Relaxed structures: F-43m GaSb(110) on P21/m ZrSe3(001)

3 cells of GaSb(110) on 4 of ZrSe3(001), with [1-1-2] along [010]; the film is strained by +2.4% and +0.5% in the plane and −0.6% along its normal. The learned potential PET-MAD placed the film on the substrate, for up to three pairs of terminations. DFT then relaxed up to 6 Å on each side of the interface, with the rest of the substrate held and the rest of the film rigid, and the same atoms of each slab alone.

The interface (33 Ga, 33 Sb, 72 Se and 24 Zr atoms), relaxed in r2SCAN+rVV10:
162
Lattice="7.522 0 0 0 10.8353 0 0 0 64" pbc="T T F"
Se 0.933 2.155 7.396
Se 4.694 2.155 7.396
Se 0.942 5.233 7.371
Se 4.703 5.233 7.371
Se 0.933 7.573 7.396
Se 4.694 7.573 7.396
Se 0.942 10.65 7.371
Se 4.703 10.65 7.371
Zr 2.818 0.978 9.016
Zr 6.579 0.978 9.016
Zr 2.818 6.396 9.016
Zr 6.579 6.396 9.016
Se 2.821 3.69 10.003
Se 6.582 3.69 10.003
Se 2.821 9.107 10.003
Se 6.582 9.107 10.003
Se 0.939 0.977 10.998
Se 4.7 0.977 10.998
Se 0.939 6.395 10.998
Se 4.7 6.395 10.998
Zr 0.94 3.688 11.985
Zr 4.701 3.688 11.985
Zr 0.94 9.106 11.985
Zr 4.701 9.106 11.985
Se 2.821 2.49 13.589
Se 6.582 2.49 13.589
Se 2.821 4.844 13.646
Se 6.582 4.844 13.646
Se 2.821 7.908 13.589
Se 6.582 7.908 13.589
Se 2.821 10.261 13.646
Se 6.582 10.261 13.646
Se 0.94 1.056 16.826
Se 4.701 1.056 16.826
Se 0.94 6.474 16.826
Se 4.701 6.474 16.826
Se 0.94 3.41 16.883
Se 4.701 3.41 16.883
Se 0.94 8.828 16.883
Se 4.701 8.828 16.883
Zr 2.821 2.211 18.488
Zr 6.582 2.211 18.488
Zr 2.821 7.629 18.488
Zr 6.582 7.629 18.488
Se 2.821 4.924 19.46
Se 6.582 4.924 19.46
Se 2.821 10.342 19.46
Se 6.582 10.342 19.46
Se 0.94 2.209 20.476
Se 4.701 2.209 20.476
Se 0.94 7.627 20.476
Se 4.701 7.627 20.476
Zr 0.94 4.922 21.449
Zr 4.701 4.922 21.449
Zr 0.94 10.34 21.449
Zr 4.701 10.34 21.449
Se 2.821 0.66 23.11
Se 6.582 0.66 23.11
Se 2.821 3.724 23.053
Se 6.582 3.724 23.053
Se 2.821 6.078 23.11
Se 6.582 6.078 23.11
Se 2.821 9.141 23.053
Se 6.582 9.141 23.053
Se 0.94 2.29 26.29
Se 4.701 2.29 26.29
Se 0.94 4.644 26.347
Se 4.701 4.644 26.347
Se 0.94 7.708 26.29
Se 4.701 7.708 26.29
Se 0.94 10.062 26.347
Se 4.701 10.062 26.347
Zr 2.821 3.445 27.952
Zr 6.582 3.445 27.952
Zr 2.821 8.863 27.952
Zr 6.582 8.863 27.952
Se 6.597 0.746 28.903
Se 2.954 0.725 28.962
Se 2.785 6.139 28.997
Se 6.519 6.163 28.985
Se 4.697 3.42 29.919
Se 0.927 3.453 29.864
Se 0.952 8.87 29.934
Se 4.702 8.855 29.994
Zr 0.973 0.834 30.784
Zr 4.64 6.035 31.027
Zr 0.851 6.073 30.985
Zr 4.858 0.756 31.052
Se 6.704 2.151 32.378
Se 2.666 4.511 32.366
Se 7.084 10.169 32.42
Se 2.844 1.992 32.477
Se 6.531 4.729 32.467
Se 2.696 7.542 32.461
Se 6.496 7.37 32.583
Se 3.602 10.384 33.154
Sb 4.899 3.27 34.934
Ga 2.556 4.341 34.98
Sb 2.136 6.942 34.958
Ga 7.119 7.72 34.966
Sb 6.964 10.384 35.038
Ga 4.561 0.678 35.081
Sb 0.928 3.309 36.895
Ga 0.957 0.644 36.979
Ga 5.92 4.081 37.146
Sb 5.881 6.758 37.072
Ga 3.471 7.866 37.075
Sb 3.383 10.493 37.16
Ga 2.148 4.142 39.117
Sb 2.151 6.838 39.143
Ga 7.179 7.802 39.15
Sb 7.178 10.495 39.114
Ga 4.693 0.585 39.229
Sb 4.651 3.239 39.248
Ga 0.912 0.566 41.31
Sb 0.903 3.254 41.31
Ga 5.926 4.177 41.31
Sb 5.918 6.866 41.31
Ga 3.419 7.789 41.31
Sb 3.41 10.478 41.31
Ga 4.673 0.566 43.457
Sb 4.664 3.254 43.457
Ga 2.165 4.177 43.457
Sb 2.157 6.866 43.457
Ga 7.18 7.789 43.457
Sb 7.171 10.478 43.457
Ga 0.912 0.566 45.604
Sb 0.903 3.254 45.604
Ga 5.926 4.177 45.604
Sb 5.918 6.866 45.604
Ga 3.419 7.789 45.604
Sb 3.41 10.478 45.604
Ga 4.673 0.566 47.751
Sb 4.664 3.254 47.751
Ga 2.165 4.177 47.751
Sb 2.157 6.866 47.751
Ga 7.18 7.789 47.751
Sb 7.171 10.478 47.751
Ga 0.912 0.566 49.898
Sb 0.903 3.254 49.898
Ga 5.926 4.177 49.898
Sb 5.918 6.866 49.898
Ga 3.419 7.789 49.898
Sb 3.41 10.478 49.898
Ga 4.682 0.575 52.034
Ga 2.175 4.186 52.034
Ga 7.189 7.798 52.034
Sb 4.682 3.266 52.059
Sb 2.175 6.878 52.059
Sb 7.189 10.49 52.059
Sb 0.884 3.242 54.165
Sb 5.898 6.854 54.165
Sb 3.391 10.466 54.165
Ga 0.889 0.552 54.272
Ga 5.903 4.163 54.272
Ga 3.396 7.775 54.272
Ga 5.036 0.833 55.82
Ga 2.529 4.445 55.82
Ga 0.022 8.056 55.82
Sb 4.823 3.365 56.581
Sb 2.316 6.977 56.581
Sb 7.33 10.589 56.581

The strained slab of F-43m GaSb(110) alone (33 Ga and 33 Sb atoms), relaxed in r2SCAN+rVV10:
66
Lattice="7.522 0 0 0 10.8353 0 0 0 35.84" pbc="T T F"
Sb 4.851 3.37 6.96
Sb 2.342 6.981 6.96
Sb 7.358 10.594 6.96
Ga 5.063 0.834 7.708
Ga 2.556 4.444 7.708
Ga 0.048 8.057 7.708
Ga 0.903 0.569 9.27
Ga 5.917 4.18 9.27
Ga 3.41 7.792 9.271
Sb 0.899 3.255 9.361
Sb 5.914 6.867 9.361
Sb 3.406 10.478 9.361
Ga 4.697 0.592 11.494
Sb 4.698 3.283 11.465
Ga 2.19 4.204 11.494
Sb 2.19 6.894 11.466
Ga 7.205 7.816 11.494
Sb 7.205 10.506 11.465
Ga 0.926 0.59 13.626
Sb 0.918 3.278 13.626
Ga 5.941 4.202 13.626
Sb 5.933 6.89 13.626
Ga 3.434 7.814 13.626
Sb 3.425 10.502 13.626
Ga 4.688 0.59 15.773
Sb 4.679 3.278 15.773
Ga 2.18 4.202 15.773
Sb 2.171 6.89 15.773
Ga 7.195 7.814 15.773
Sb 7.186 10.502 15.773
Ga 0.926 0.59 17.92
Sb 0.918 3.278 17.92
Ga 5.941 4.202 17.92
Sb 5.933 6.89 17.92
Ga 3.434 7.814 17.92
Sb 3.425 10.502 17.92
Ga 4.688 0.59 20.067
Sb 4.679 3.278 20.067
Ga 2.18 4.202 20.067
Sb 2.171 6.89 20.067
Ga 7.195 7.814 20.067
Sb 7.186 10.502 20.067
Ga 0.926 0.59 22.214
Sb 0.918 3.278 22.214
Ga 5.941 4.202 22.214
Sb 5.933 6.89 22.214
Ga 3.434 7.814 22.214
Sb 3.425 10.502 22.214
Ga 4.697 0.599 24.351
Sb 4.697 3.291 24.376
Ga 2.19 4.211 24.351
Sb 2.19 6.902 24.376
Ga 7.204 7.823 24.351
Sb 7.204 10.514 24.376
Sb 0.898 3.266 26.482
Sb 5.913 6.878 26.482
Sb 3.406 10.49 26.482
Ga 0.903 0.576 26.588
Ga 5.918 4.188 26.588
Ga 3.411 7.8 26.588
Ga 5.051 0.857 28.137
Ga 2.544 4.469 28.137
Ga 0.036 8.081 28.137
Sb 4.838 3.39 28.897
Sb 2.331 7.001 28.897
Sb 7.345 10.613 28.897
